Relaxed structures from a DFT study of these cases:
- bis(ethylcyclopentadienyl)ruthenium adsorbed on a full inhibitor layer of butyl(dimethylamino)dimethylsilane (bound by SiMe2(nBu)(NMe2) + H* → SiC6H15* + C2H7N; 0.7 per nm²) on methylated amorphous SiO2 (a model of SiOCH), with 2.8 Si-CH3 and 1.4 OH per nm²
- the reaction O-H* + Ru(EtCp)2 → O-Ru(EtCp)* + EtCpH (Ru(EtCp)2 = bis(ethylcyclopentadienyl)ruthenium) at a full inhibitor layer of butyl(dimethylamino)dimethylsilane (bound by SiMe2(nBu)(NMe2) + H* → SiC6H15* + C2H7N; 0.7 per nm²) on methylated amorphous SiO2 (a model of SiOCH), with 2.8 Si-CH3 and 1.4 OH per nm²
- the reaction O-[C6H15Si]* + Ru(EtCp)2 → O-Ru(EtCp)* + [C6H15Si]EtCp (Ru(EtCp)2 = bis(ethylcyclopentadienyl)ruthenium) at a full inhibitor layer of butyl(dimethylamino)dimethylsilane (bound by SiMe2(nBu)(NMe2) + H* → SiC6H15* + C2H7N; 0.7 per nm²) on methylated amorphous SiO2 (a model of SiOCH), with 2.8 Si-CH3 and 1.4 OH per nm²

They can include metastable forms and reference structures, such as a clean host or a free molecule. Learned potentials proposed many of the starting structures, and made any amorphous part.

A slab (C24H52O56RuSi30), relaxed in r2SCAN+rVV10 with the first 34 atoms held:
163
Lattice="12.0481 0 0 -0.1842 12.0409 0 0 0 30" pbc="T T F"
H 6.495 8.504 6
H 1.397 2.37 6.221
H 5.891 4.253 6.189
H 11.44 11.547 6.236
O 0.269 11.591 6.618
O 0.771 2.226 6.933
O 8.161 3.645 7.092
H 10.633 4.226 7.212
Si 6.606 3.958 7.436
Si 6.571 8.685 7.449
Si 0.771 0.764 7.654
O 7.192 10.182 7.744
H 2.94 4.14 7.884
Si 9.444 3.98 8.027
O 5.941 2.668 8.148
O 7.549 7.546 8.092
O 5.076 8.57 8.086
O 2.237 0.405 8.21
O 6.488 5.182 8.481
O 9.145 0.083 8.704
O 11.695 0.874 8.784
O 9.067 5.368 8.81
O 3.884 10.753 8.875
O 9.703 2.679 8.951
Si 7.654 6.183 8.968
Si 7.948 10.878 9.001
Si 3.326 0.06 9.346
Si 10.2 1.178 9.301
Si 4.285 9.267 9.312
O 8.806 9.659 9.647
O 2.968 8.441 9.835
O 6.863 11.426 10.101
O 5.329 9.28 10.562
O 2.308 11.819 10.685
Si 3.018 4.295 9.333
O 3.021 5.891 9.47
O 4.477 1.162 9.664
Si 5.371 2.513 9.669
O 4.385 3.741 9.993
O 1.804 3.6 10.155
O 7.296 6.464 10.512
Si 2.848 7.023 10.578
O 6.556 2.638 10.792
O 10.33 1.082 10.905
Si 9.195 9.482 11.215
O 1.405 6.787 11.282
O 10.676 10.014 11.48
O 11.734 3.243 11.555
O 4.128 7.037 11.589
Si 1.303 3.308 11.671
O 9.014 7.966 11.717
Si 7.092 11.475 11.713
O 9.066 3.141 11.906
Si 7.671 7.09 11.943
Si 4.97 8.401 11.917
O 7.947 0.85 12.036
Si 10.49 2.299 11.964
Si 7.593 2.413 12.023
Si 1.993 0.291 12.129
O 8.155 10.34 12.1
O 1.978 1.924 12.215
O 0.303 11.831 12.315
O 6.407 7.958 12.516
O 1.689 4.571 12.646
Si 1.155 6.114 12.743
O 5.857 11.321 12.749
Si 11.424 10.607 12.784
O 4.006 9.261 12.882
O 7.998 5.957 13.019
O 11.69 6.127 13.338
O 0.292 9.366 13.283
O 2.712 11.603 13.261
O 10.81 1.788 13.448
O 7.046 2.755 13.512
H 9.239 3.902 13.705
O 1.926 7.157 13.739
O 10.386 11.22 13.87
Si 3.35 10.282 13.958
Si 1.138 8.473 14.336
Si 5.945 11.28 14.411
H 7.052 9.142 14.492
Si 10.355 0.677 14.559
O 9.193 4.29 14.591
Si 8.505 5.771 14.553
O 8.767 1.002 14.754
Si 7.403 1.877 14.875
Si 11.293 6.48 14.914
O 9.703 6.818 14.948
O 2.286 9.467 14.881
H 8.235 10.385 14.884
O 6.238 0.744 14.986
C 7.199 10.084 15.023
O 4.503 10.768 14.957
H 1.515 1.774 15.434
H 6.233 5.465 15.423
O 0.054 7.851 15.37
H 3.261 1.521 15.607
H 6.815 7.115 15.64
H 11.489 4.152 15.72
C 7.101 6.062 15.704
H 2.574 3.131 15.832
O 11.187 0.772 15.897
C 2.4 2.065 16.006
C 11.826 5.134 16.05
H 0.829 11.246 16.039
H 0.869 5.127 16.117
H 7.003 9.908 16.083
C 7.333 2.827 16.444
H 6.437 3.444 16.506
H 8.211 3.449 16.592
H 7.357 5.847 16.742
H 7.943 11.967 16.838
H 11.438 5.309 17.057
C 0.816 11.179 17.117
H 7.278 2.1 17.253
H 11.829 9.252 17.424
H 8.876 9.5 17.426
H 2.857 11.587 17.452
Ru 10.71 11.671 17.577
H 5.224 1.607 17.691
C 8.564 11.716 17.68
Si 2.141 1.705 17.82
H 11.763 2.285 17.904
C 0.271 10.119 17.853
C 1.898 11.838 17.948
C 9.078 10.402 17.983
H 0.742 3.63 18.414
C 0.608 2.546 18.476
H 3.726 3.423 18.519
C 9.297 0.569 18.629
H 9.187 1.644 18.633
C 4.898 1.622 18.735
C 3.576 2.382 18.837
H 4.746 0.574 19.006
C 0.908 10.114 19.163
C 9.845 10.496 19.186
H 6.225 3.218 19.327
C 1.832 11.094 19.252
H 6.932 1.614 19.42
H 0.449 2.291 19.525
H 4.517 10.528 19.5
C 6.016 2.181 19.616
C 9.931 11.863 19.566
H 10.345 9.68 19.683
H 3.247 2.444 19.881
H 0.672 9.416 19.959
C 3.944 10.402 20.421
C 2.711 11.315 20.443
H 3.212 0.317 20.502
H 3.638 9.356 20.474
H 10.961 1.42 20.671
C 10.744 0.358 20.806
H 11.514 11.894 20.982
C 5.715 2.112 21.108
H 4.605 10.611 21.264
H 5.499 1.084 21.413
H 4.855 2.727 21.381
H 2.143 11.111 21.356
H 6.564 2.461 21.699
H 8.849 0.654 21.831
C 9.813 0.171 22.008
H 9.441 11.153 22.192
H 10.25 0.601 22.911

A slab (C11H28O56RuSi29), relaxed in r2SCAN+rVV10 with the first 34 atoms held:
125
Lattice="12.0481 0 0 -0.1842 12.0409 0 0 0 30" pbc="T T F"
H 6.495 8.504 6
H 1.397 2.37 6.221
H 5.891 4.253 6.189
H 11.44 11.547 6.235
O 0.269 11.591 6.618
O 0.771 2.226 6.933
O 8.161 3.645 7.092
H 10.633 4.226 7.212
Si 6.606 3.958 7.436
Si 6.571 8.685 7.449
Si 0.771 0.764 7.654
O 7.192 10.182 7.744
H 2.94 4.14 7.884
Si 9.444 3.98 8.027
O 5.941 2.668 8.148
O 7.549 7.546 8.092
O 5.076 8.57 8.086
O 2.237 0.405 8.21
O 6.488 5.182 8.481
O 9.145 0.083 8.704
O 11.695 0.874 8.784
O 9.067 5.368 8.81
O 3.884 10.753 8.875
O 9.703 2.679 8.951
Si 7.654 6.183 8.968
Si 7.948 10.878 9.001
Si 3.326 0.06 9.346
Si 10.2 1.178 9.301
Si 4.285 9.267 9.312
O 8.806 9.659 9.647
O 2.968 8.441 9.835
O 6.863 11.426 10.101
O 5.329 9.28 10.562
O 2.308 11.819 10.685
Si 3.014 4.297 9.331
O 3.01 5.893 9.467
O 4.473 1.164 9.662
Si 5.366 2.515 9.669
O 4.383 3.746 9.989
O 1.801 3.599 10.152
O 7.309 6.461 10.518
Si 2.849 7.023 10.579
O 6.534 2.629 10.81
O 10.324 1.086 10.902
Si 9.204 9.483 11.212
O 1.407 6.793 11.289
O 11.725 3.26 11.54
O 10.682 10.027 11.48
O 4.136 7.03 11.581
Si 1.295 3.315 11.667
O 9.023 7.968 11.717
Si 7.094 11.468 11.714
Si 10.465 2.331 11.929
O 9.039 3.157 11.866
Si 4.973 8.396 11.915
Si 7.579 2.413 12.035
Si 7.681 7.091 11.952
Si 2.002 0.295 12.132
O 7.934 0.848 12.057
O 8.172 10.348 12.095
O 1.966 1.929 12.214
O 0.315 11.828 12.335
O 6.411 7.96 12.517
O 1.683 4.575 12.644
O 5.863 11.275 12.747
Si 1.157 6.123 12.752
Si 11.428 10.608 12.79
O 3.984 9.244 12.869
O 8.016 5.969 13.04
O 0.267 9.354 13.297
O 2.739 11.615 13.256
O 10.754 1.817 13.415
O 11.699 6.133 13.362
O 7.072 2.755 13.538
H 9.225 3.881 13.744
O 1.932 7.173 13.74
Si 3.354 10.278 13.946
O 10.389 11.238 13.875
Si 1.133 8.478 14.347
Si 5.962 11.256 14.411
Si 10.329 0.698 14.512
O 9.179 4.274 14.625
Si 8.512 5.766 14.579
H 7.04 9.118 14.732
H 8.267 10.379 14.698
O 8.768 0.996 14.824
O 6.214 0.736 14.943
Si 7.385 1.86 14.906
Si 11.314 6.472 14.946
O 2.268 9.498 14.88
O 4.523 10.722 14.948
O 9.722 6.796 14.98
C 7.268 10.137 15.051
H 6.235 5.456 15.414
O 0.076 7.846 15.399
H 11.464 4.145 15.734
C 7.102 6.041 15.724
H 6.82 7.096 15.697
O 11.217 0.872 15.826
H 0.911 5.05 16.038
C 11.868 5.106 16.05
H 7.262 10.166 16.143
C 7.26 2.771 16.493
H 6.341 3.355 16.549
H 2.923 11.663 16.54
H 8.111 3.419 16.676
H 7.346 5.789 16.756
H 3.386 2.311 16.917
H 11.56 5.289 17.082
Ru 0.476 0.519 17.181
H 7.219 2.016 17.282
C 2.247 11.803 17.371
H 1.12 9.864 17.454
C 1.297 10.85 17.857
C 3.117 2.205 17.972
C 2.314 0.961 18.148
H 2.503 3.071 18.236
H 5.018 1.336 18.56
H 4.962 3.095 18.702
C 4.383 2.18 18.834
C 0.592 11.459 18.947
C 1.298 0.734 19.128
H 11.83 11.013 19.505
H 0.937 1.469 19.834
H 4.132 2.083 19.892

A molecule (C13H24Si), relaxed in r2SCAN+rVV10:
38
C13H24Si
Si -0.546 0.694 -1.091
C -0.101 0.328 -2.874
H -0.99 0.312 -3.506
H 0.575 1.093 -3.265
H 0.4 -0.637 -2.977
C -1.719 2.139 -0.988
H -1.815 2.508 0.035
H -2.714 1.852 -1.333
H -1.368 2.965 -1.612
C 4.463 -0.755 0.383
C 3.378 0.3 0.542
C 2.141 0.009 -0.301
C 1.041 1.063 -0.152
H 4.097 -1.741 0.678
H 5.338 -0.529 0.994
H 4.792 -0.825 -0.657
H 3.771 1.285 0.268
H 3.08 0.373 1.594
H 1.756 -0.982 -0.025
H 2.436 -0.072 -1.354
H 0.817 1.212 0.91
H 1.416 2.031 -0.509
C -1.385 -0.864 -0.335
C -2.117 -0.485 0.907
C -1.483 -0.046 2.186
C -0.376 -0.977 2.679
C -3.45 -0.564 0.647
C -3.66 -1.042 -0.698
C -2.456 -1.268 -1.28
H -0.576 -1.591 -0.207
H -1.067 0.965 2.075
H -2.263 0.037 2.946
H -0.755 -1.991 2.817
H 0.031 -0.632 3.631
H 0.449 -1.024 1.965
H -4.236 -0.303 1.344
H -4.626 -1.195 -1.159
H -2.277 -1.643 -2.277
